Computed properties of K4SrSe2I2 (P4/mmm)

This crystal was derived from Li4SrSe2I2 (P4/mmm; itself a randomly generated crystal) by replacing Li by K.

The geometry is from PBEsol (VASP, 520 eV cutoff) under symmetry constraints. Single-point runs followed with the hybrid HSE06@PBE (GPAW). Values from the machine-learned potential PET-OMat-S follow a separate relaxation.

Computing times, on virtual CPUs of a shared server
Method | k-points | One run
PBEsol (VASP) | 5×5×2 | not given
HSE06@PBE (GPAW) | 3×3×1 | 56 s on 4 CPUs
PET-OMat-S | n/a | under 1 s on 1 CPU
One run is the wall time to compute the 9-atom cell from scratch, at fixed geometry with those k-points, plus any analysis of its bands, orbitals and charges, which differs between methods.

A machine-learned potential finds that this structure, once disturbed, distorts and gains at least 46 meV per atom. Spin-orbit coupling is left out of the properties listed below, though the crystal holds I. The formation energy's elemental references include the I2 molecule.

The crystal is tetragonal (P4/mmm). Its primitive cell in extended XYZ format, in Å:
9
Lattice="5.8793 0 0 0 5.8793 0 0 0 11.792" pbc="T T T"
K 0 2.94 2.189
K 2.94 0 2.189
K 0 2.94 9.603
K 2.94 0 9.603
Se 2.94 2.94 3.032
Se 2.94 2.94 8.76
Sr 2.94 2.94 5.896
I 0 0 0
I 0 0 5.896

K has 2 I at 3.67 and 2 Se at 3.06 Å; Sr has 4 I at 4.16 and 2 Se at 2.86 Å.

Band gap (eV): PBEsol gives 1.75, HSE06@PBE gives 2.71
Formation energy (eV/atom): PBEsol gives −1.296, PET-OMat-S gives −1.319
Volume per atom (Å³): PBEsol gives 45.29, PET-OMat-S gives 47.88
Bulk modulus (GPa): PET-OMat-S gives 11
Harmonic-mean electron mass (m_e): PBEsol gives 0.345
Highest TO phonon at Γ (cm⁻¹): PBEsol gives 207, PET-OMat-S gives 200

In PBEsol the gap is nearly direct; the valence edge is mainly Se p.

At 0 K, PBEsol finds it unstable, with imaginary vibration at the zone centre (down to 63i cm⁻¹).